Relaxed structures from a DFT study of the aqueous equilibrium [Ni(H2O)6]²⁺ + C4H4NO2⁻ ⇌ [Ni(C4H4NO2)(H2O)5]⁺ + H2O; ligand, in any protonation state: succinimidate

They can include metastable forms and fragments. Learned potentials proposed many of the starting structures.

A dissolved species (4 C, 14 H, 1 N, 1 Ni and 7 O atoms, charge +1, triplet), relaxed in B3LYP-D4 in a continuum of water:
27
pbc="F F F"
Ni -1.132 -0.467 0.363
O 0.69 2.266 0.969
C 1.264 1.464 0.215
C 2.645 1.694 -0.366
C 2.874 0.462 -1.237
C 1.617 -0.358 -1.025
O 1.42 -1.467 -1.546
N 0.732 0.272 -0.193
H 3.366 1.794 0.46
H 2.647 2.644 -0.922
H 3.748 -0.139 -0.945
H 2.973 0.688 -2.31
O -0.361 -1.1 2.226
O -2.998 -1.246 0.994
O -2.005 0.123 -1.47
O -0.785 -2.357 -0.463
O -1.734 1.337 1.23
H -2.258 -0.635 -2.022
H -0.58 -3.016 0.22
H -0.979 -0.956 2.962
H -3.365 -1.92 0.398
H -2.339 1.829 0.653
H -3.694 -0.573 1.078
H -0.875 1.85 1.224
H 0.451 -0.632 2.48
H 0.073 -2.198 -0.953
H -1.394 0.641 -2.019

A dissolved species (4 C, 14 H, 1 N, 1 Ni and 7 O atoms, charge +1, triplet), relaxed in B3LYP-D4 in a continuum of water:
27
pbc="F F F"
Ni 0.439 -0.904 -0.772
O 1.679 1.914 0.529
C 0.499 1.71 0.86
C -0.295 2.64 1.755
C -1.652 1.951 1.866
C -1.491 0.715 1.005
O -2.397 -0.113 0.812
N -0.238 0.629 0.466
H -0.338 3.636 1.287
H 0.232 2.75 2.715
H -2.492 2.55 1.481
H -1.912 1.641 2.89
O 0.914 -2.078 0.922
O 0.045 0.214 -2.527
O 2.394 -0.173 -0.854
O 1.145 -2.524 -1.949
O -1.454 -1.765 -0.961
H -1.972 -1.251 -0.275
H 0.241 -2.029 1.62
H 1.002 -3.023 0.717
H 0.347 1.135 -2.458
H -0.907 0.275 -2.707
H 2.306 0.678 -0.333
H 3.007 -0.73 -0.349
H 1.89 -2.276 -2.521
H 0.472 -2.881 -2.552
H -1.466 -2.691 -0.67

A dissolved species (4 C, 14 H, 1 N, 1 Ni and 7 O atoms, charge +1, triplet), relaxed in B3LYP-D4 in a continuum of water:
27
pbc="F F F"
Ni -0.666 -0.829 0.632
O -1.262 1.913 -1.18
C -0.057 1.613 -1.145
C 1.026 2.401 -1.853
C 2.305 1.654 -1.486
C 1.809 0.501 -0.637
O 2.551 -0.37 -0.156
N 0.452 0.538 -0.469
H 0.812 2.41 -2.933
H 0.998 3.444 -1.503
H 2.855 1.252 -2.35
H 3.015 2.252 -0.893
O 0.956 -2.115 0.94
O -0.253 0.219 2.423
O -1.12 -1.898 -1.137
O -2.455 0.241 0.427
O -1.792 -2.201 1.783
H 0.656 0.557 2.469
H 1.137 -2.248 1.884
H -2.169 0.97 -0.196
H -2.737 -2.208 1.56
H -1.909 -2.458 -1.053
H 1.712 -1.558 0.593
H -1.502 -3.124 1.696
H -2.696 0.683 1.256
H -1.304 -1.317 -1.894
H -0.364 -0.323 3.221

A dissolved species (4 C, 14 H, 1 N, 1 Ni and 7 O atoms, charge +1, triplet), relaxed in B3LYP-D4 in a continuum of water:
27
pbc="F F F"
Ni 1.153 -0.177 0.318
O -1.621 -2.042 0.295
C -1.824 -0.878 -0.086
C -3.181 -0.361 -0.519
C -2.905 1.095 -0.883
C -1.422 1.251 -0.614
O -0.801 2.313 -0.78
N -0.859 0.088 -0.167
H -3.544 -0.971 -1.36
H -3.893 -0.486 0.311
H -3.104 1.337 -1.939
H -3.459 1.822 -0.269
O 0.771 0.267 2.353
O 1.577 -0.691 -1.69
O 0.925 -2.193 0.812
O 3.223 -0.462 0.703
O 1.629 1.831 0.009
H 0.765 2.188 -0.352
H 1.08 1.153 2.6
H 1.221 -0.338 2.965
H 2.515 -0.587 -1.918
H 1.096 -0.148 -2.336
H 1.38 -2.769 0.178
H -0.054 -2.323 0.647
H 3.649 0.318 1.093
H 3.4 -1.186 1.327
H 2.283 1.946 -0.697

A dissolved species with 12 outer waters (4 C, 38 H, 1 N, 1 Ni and 19 O atoms, charge +1, triplet), relaxed in B3LYP-D4 in a continuum of water:
63
pbc="F F F"
Ni -0.356 -0.238 -0.275
O -3.283 -1.757 0.319
C -3.417 -0.709 -0.331
C -4.762 -0.133 -0.725
C -4.39 1.094 -1.551
C -2.877 1.092 -1.516
O -2.178 1.943 -2.101
N -2.377 0.055 -0.788
H -5.331 -0.893 -1.281
H -5.327 0.101 0.19
H -4.725 1.045 -2.598
H -4.754 2.044 -1.132
O -0.738 0.283 1.763
O 0.144 -0.859 -2.253
O -0.716 -2.231 0.319
O 1.676 -0.522 0.186
O 0.047 1.772 -0.72
H -0.619 1.961 -1.43
H -0.166 1.011 2.112
H -0.557 -0.49 2.343
H 1.093 -0.676 -2.435
H -0.351 -0.416 -2.99
H -0.39 -2.87 -0.37
H -1.712 -2.254 0.324
H 2.086 0.266 0.629
H 1.902 -1.286 0.771
H 0.947 1.993 -1.065
O -3.068 1.826 1.859
H -3.332 1.946 2.784
H -2.35 1.155 1.885
O -1.161 0.441 -4.249
H -1.503 1.161 -3.681
H -0.537 0.869 -4.855
O 2.885 1.656 1.246
H 2.916 2.091 0.368
H 2.143 2.071 1.747
O 2.874 -3.73 -0.492
H 3.192 -4.632 -0.337
H 2.787 -3.331 0.404
O 0.39 -3.625 -1.694
H 1.3 -3.686 -1.315
H 0.359 -2.754 -2.14
O 2.858 -0.318 -2.232
H 2.656 -0.555 -1.295
H 3.579 -0.899 -2.518
O 4.251 -0.372 2.597
H 4.342 -0.104 3.524
H 3.832 0.396 2.146
O -0.013 -2.153 2.918
H -0.53 -2.689 3.537
H -0.306 -2.416 2.01
O 2.615 2.301 -1.464
H 2.874 1.46 -1.907
H 2.851 3.018 -2.071
O -1.113 3.666 1.023
H -0.697 3.088 0.347
H -1.893 3.144 1.318
O 0.688 2.464 2.643
H 0.691 2.714 3.579
H 0.053 3.075 2.186
O 2.564 -2.437 1.94
H 1.754 -2.415 2.495
H 3.18 -1.752 2.299
